Relaxed crystal structures

Co2NiSi6 (P-3m1), relaxed in PBE:
{"group": "P-3m1", "cell": {"a": 3.792, "c": 9.352}, "sites": [["Ni", "1a", 0, 0, 0], ["Co", "2d", "1/3", "2/3", 0.3324], ["Si", "2c", 0, 0, 0.2547], ["Si", "2d", "1/3", "2/3", 0.088], ["Si", "2d", "1/3", "2/3", 0.581]]}

Fe2NiSi6 (Cmmm), relaxed in PBE:
{"group": "Cmmm", "cell": {"a": 11.617, "b": 3.863, "c": 5.121}, "sites": [["Ni", "2a", 0, 0, 0], ["Fe", "4g", 0.332, 0, 0], ["Si", "4l", 0, 0.5, 0.2716], ["Si", "8o", 0.1685, 0, 0.2713]]}

Mn2NiSi6 (Cmmm), no spin, relaxed in PBE:
{"group": "Cmmm", "cell": {"a": 11.61, "b": 3.847, "c": 5.194}, "sites": [["Ni", "2a", 0, 0, 0], ["Mn", "4g", 0.339, 0, 0], ["Si", "4l", 0, 0.5, 0.2779], ["Si", "8o", 0.1712, 0, 0.2729]]}

Cr2NiSi6 (C222), relaxed in PBE:
{"group": "C222", "cell": {"a": 4.349, "b": 7.812, "c": 6.44}, "sites": [["Ni", "2b", 0, 0.5, 0], ["Cr", "4k", 0.25, 0.25, 0.341], ["Si", "4g", 0, 0.1619, 0], ["Si", "8l", 0.2478, 0.5848, 0.3355]]}

Ti2NiSi6 (C222), no spin, relaxed in PBE:
{"group": "C222", "cell": {"a": 4.607, "b": 8.128, "c": 6.526}, "sites": [["Ni", "2b", 0, 0.5, 0], ["Ti", "4k", 0.25, 0.25, 0.3291], ["Si", "4g", 0, 0.174, 0], ["Si", "8l", 0.2583, 0.5822, 0.3318]]}

NiBeSi (F-43m), relaxed in PBE:
{"group": "F-43m", "cell": {"a": 5.244}, "sites": [["Ni", "4a", 0, 0, 0], ["Si", "4c", 0.25, 0.25, 0.25], ["Be", "4d", 0.75, 0.75, 0.75]]}

NiBeSi (Pnma), no spin, relaxed in PBE:
{"group": "Pnma", "cell": {"a": 5.35, "b": 3.292, "c": 7.078}, "sites": [["Ni", "4c", 0.1243, 0.25, 0.7442], ["Be", "4c", 0.1044, 0.25, 0.083], ["Si", "4c", 0.1466, 0.25, 0.4111]]}

Ni2Be3Si (P-3m1), relaxed in PBE:
{"group": "P-3m1", "cell": {"a": 3.748, "c": 4.669}, "sites": [["Si", "1a", 0, 0, 0], ["Be", "1b", 0, 0, 0.5], ["Ni", "2d", "1/3", "2/3", 0.1759], ["Be", "2d", "1/3", "2/3", 0.6568]]}

CaNi2B6 (Immm), no spin, relaxed in PBE:
{"group": "Immm", "cell": {"a": 6.345, "b": 8.249, "c": 3.133}, "sites": [["Ca", "2a", 0, 0, 0], ["Ni", "4h", 0, 0.3389, 0.5], ["B", "4f", 0.1462, 0.5, 0], ["B", "8n", 0.2349, 0.3054, 0]]}

FeNiSi4 (R-3m), no spin, relaxed in PBE:
{"group": "R-3m", "cell": {"a": 3.808, "c": 18.745}, "sites": [["Ni", "3a", 0, 0, 0], ["Fe", "3b", 0, 0, 0.5], ["Si", "6c", 0, 0, 0.127], ["Si", "6c", 0, 0, 0.3772]]}

Ni3Be5Si (P3m1), relaxed in PBE:
{"group": "P3m1", "cell": {"a": 3.719, "c": 6.938}, "sites": [["Si", "1a", 0, 0, 0], ["Ni", "1b", "1/3", "2/3", 0.1146], ["Be", "1c", "2/3", "1/3", 0.2232], ["Ni", "1a", 0, 0, 0.344], ["Be", "1b", "1/3", "2/3", 0.4385], ["Be", "1c", "2/3", "1/3", 0.5435], ["Be", "1a", 0, 0, 0.6596], ["Be", "1b", "1/3", "2/3", 0.7751], ["Ni", "1c", "2/3", "1/3", 0.8633]]}
